Relaxed crystal structures

BaSb2 (P6/mmm), relaxed in r2SCAN+rVV10:
{"group": "P6/mmm", "cell": {"a": 5.147, "c": 4.705}, "sites": [["Ba", "1a", 0, 0, 0], ["Sb", "2d", "1/3", "2/3", 0.5]]}

Sb2O (R-3m), relaxed in r2SCAN+rVV10:
{"group": "R-3m", "cell": {"a": 5.14, "c": 11.437}, "sites": [["O", "3a", 0, 0, 0], ["Sb", "6c", 0, 0, 0.1715]]}

BeSb2 (R-3m), relaxed in r2SCAN+rVV10:
{"group": "R-3m", "cell": {"a": 5.088, "c": 10.987}, "sites": [["Be", "3a", 0, 0, 0], ["Sb", "6c", 0, 0, 0.2138]]}

CdSb2 (I41/amd), relaxed in r2SCAN+rVV10:
{"group": "I4_1/amd", "origin": 1, "cell": {"a": 4.635, "c": 19.318}, "sites": [["Cd", "4a", 0, 0, 0], ["Sb", "8e", 0, 0, 0.3308]]}

Sb2Po (P-3m1), relaxed in r2SCAN+rVV10:
{"group": "P-3m1", "cell": {"a": 4.375, "c": 17.936}, "sites": [["Po", "1a", 0, 0, 0], ["Sb", "2d", "1/3", "2/3", 0.1134], ["Po", "2d", "2/3", "1/3", 0.2123], ["Sb", "2c", 0, 0, 0.3533], ["Sb", "2d", "1/3", "2/3", 0.437]]}

SrSb2 (P21/m), relaxed in r2SCANh:
{"group": "P2_1/m", "cell": {"a": 4.969, "b": 4.284, "c": 9.472, "beta": 104.27}, "sites": [["Sr", "2e", 0.0668, 0.25, 0.219], ["Sb", "2e", 0.4791, 0.25, 0.893], ["Sb", "2e", 0.6824, 0.25, 0.4807]]}

Sb2S (R-3m), relaxed in r2SCAN+rVV10:
{"group": "R-3m", "cell": {"a": 5.077, "c": 14.269}, "sites": [["S", "3a", 0, 0, 0], ["Sb", "6c", 0, 0, 0.1753]]}
